Relaxed surfaces of AcNbO4 (I41/a)

Miller indices refer to the conventional cell with roughly a = 5.5 Å, c = 12.2 Å. A slab's termination, or an adsorbate's site, needn't be the most stable one. Unless it was free, the lattice is the bulk crystal's, which may come from another functional.

A (001) slab (4 Ac, 4 Nb and 16 O atoms), relaxed in r2SCAN:
24
Lattice="5.5185 0 0 0 5.5185 0 0 0 26.8509" pbc="T T F"
O 0.942 0.215 8.055
O 4.576 2.544 8.055
Ac 2.759 4.139 8.925
Nb 0 1.38 9.09
O 4.156 0.368 9.982
O 1.363 2.391 9.982
O 4.173 3.219 10.88
O 1.345 5.059 10.88
Nb 0 4.139 11.823
Ac 2.759 1.38 11.942
O 0.794 2.833 12.875
O 4.725 5.445 12.875
O 3.553 2.833 13.976
O 1.965 5.445 13.976
Ac 0 1.38 14.909
Nb 2.759 4.139 15.028
O 1.414 3.219 15.971
O 4.105 5.059 15.971
O 1.397 0.368 16.869
O 4.122 2.391 16.869
Nb 2.759 1.38 17.761
Ac 0 4.139 17.926
O 3.701 0.215 18.796
O 1.817 2.544 18.796

A (114) slab (10 Ac, 10 Nb and 40 O atoms), relaxed in r2SCAN:
60
Lattice="7.8043 0 0 3.9021 9.8622 0 0 0 29.9938" pbc="T T F"
O 8.358 8.624 8.311
Ac 10.698 8.501 9.659
Nb 7.195 8.615 9.689
O 5.36 9.371 9.684
O 3.519 1.46 9.969
O 6.897 6.849 10
O 6.657 1.105 10.155
O 3.064 6.134 10.36
Ac 1.196 1.803 10.738
O 5.324 3.694 10.766
Nb 5.07 1.904 10.883
O 8.614 8.992 10.922
O 2.395 3.658 12.01
Ac 6.691 5.421 12.006
Nb 2.855 5.472 12.043
O 3.456 8.442 12.169
O 7.338 2.904 12.636
O 9.11 6.317 12.649
O 4.721 1.467 12.686
O 6.38 7.909 12.678
O 1.485 0.743 12.904
O 4.437 5.668 13.064
Nb 4.898 8.814 13.279
Ac 8.798 8.781 13.298
Nb 6.893 2.286 14.326
Ac 2.954 2.371 14.336
O 6.72 0.41 14.418
O 7.205 5.368 14.622
O 5.356 3.147 14.975
O 2.449 4.824 15.019
O 4.583 8.109 14.991
O 7.123 9.725 15.003
O 8.403 2.603 15.371
O 8.889 7.562 15.576
Ac 4.85 5.601 15.657
Nb 8.716 5.685 15.667
Nb 6.808 9.019 16.715
Ac 10.713 9.053 16.695
O 3.367 2.303 16.93
O 6.319 7.229 17.09
O 1.424 0.062 17.316
O 6.498 1.655 17.345
O 3.083 6.504 17.307
O 8.27 5.067 17.358
O 8.251 9.392 17.825
Nb 4.949 2.499 17.951
Ac 1.113 2.55 17.988
O 5.41 4.313 17.984
Nb 2.735 6.067 19.111
O 10.896 8.842 19.072
O 2.481 4.277 19.228
Ac 6.608 6.169 19.256
O 4.74 1.838 19.634
O 8.952 6.867 19.839
O 0.907 1.123 19.994
O 4.285 6.512 20.025
O 6.347 8.462 20.31
Nb 4.511 9.219 20.305
Ac 8.812 9.333 20.334
O 11.153 9.21 21.683

A (101) slab (6 Ac, 6 Nb and 24 O atoms), relaxed in r2SCAN:
36
Lattice="5.5185 0 0 -2.7592 6.631 0 0 0 29.5995" pbc="T T F"
O -0.344 2.041 7.864
Ac 1.305 0.164 8.122
O 3.47 4.472 8.295
O 0.606 5.538 8.812
Nb 4.116 2.934 9.07
O 2.647 1.781 9.396
O 0.044 0.282 10.141
Nb 1.384 5.706 10.446
O -0.528 3.278 10.704
O 2.206 4.211 11.213
O 0.042 6.298 11.6
Ac 1.381 1.845 11.693
Ac -1.378 4.556 12.897
O 5.456 0.088 12.997
O 3.32 2.141 13.388
O 0.548 3.071 13.801
Nb 4.129 0.655 14.172
O 0.029 6.038 14.516
O 2.73 4.67 15.083
Nb 1.389 3.422 15.427
O 4.97 1.006 15.798
O 2.198 1.936 16.211
O 0.062 3.989 16.603
Ac -1.381 6.152 16.703
Ac 4.138 2.232 17.907
O 2.717 4.41 18
O 0.553 6.497 18.386
O 0.528 0.798 18.895
Nb 1.375 5.002 19.153
O -0.044 3.794 19.458
O 2.871 2.296 20.203
Nb 1.403 1.143 20.529
O 2.153 5.17 20.787
O -0.71 6.236 21.304
Ac -1.305 3.913 21.478
O 0.344 2.036 21.736

A (112) slab (8 Ac, 8 Nb and 32 O atoms), relaxed in r2SCAN:
48
Lattice="7.1822 0 0 0 7.8043 0 0 0 29.2862" pbc="T T F"
O 1.623 0.803 8.086
O 4.773 0.517 9.066
O 7.031 6.309 9.084
O 4.328 5.209 9.385
Nb 1.866 1.029 9.783
Ac 5.3 2.817 9.777
Ac 1.832 5.019 9.824
Nb 5.397 6.739 9.766
O 2.861 2.67 9.93
O 0.167 1.504 10.491
O 2.464 7.194 10.632
O 6.863 4.425 11.181
O 5.464 7.057 11.634
O 4.911 2.527 12.206
O 2.611 4.498 12.164
O 2.24 1.428 12.716
Ac 6.882 0.964 12.981
Nb 3.26 2.954 12.991
Nb 6.833 4.873 12.99
Ac 3.291 6.854 13.027
O 0.71 6.385 13.248
O 5.137 5.155 13.734
O 0.298 3.354 13.86
O 4.755 0.649 14.461
O 3.249 3.253 14.825
O 0.524 0.548 15.427
O 2.867 6.551 15.552
O 0.112 5.321 16.039
Nb 4.744 0.948 16.295
Ac 1.122 2.938 16.306
Ac 4.713 4.853 16.259
Nb 1.172 6.834 16.297
O 5.764 2.474 16.57
O 3.093 1.375 17.08
O 5.394 7.209 17.122
O 2.54 4.649 17.653
O 1.141 7.282 18.106
O 5.541 4.512 18.655
O 0.655 2.398 18.796
O 5.143 1.232 19.356
Ac 2.705 1.085 19.509
Nb 6.138 2.873 19.504
Nb 2.607 4.968 19.521
Ac 6.172 6.688 19.462
O 3.676 6.497 19.901
O 3.231 3.385 20.221
O 0.973 5.397 20.202
O 6.381 3.099 21.2
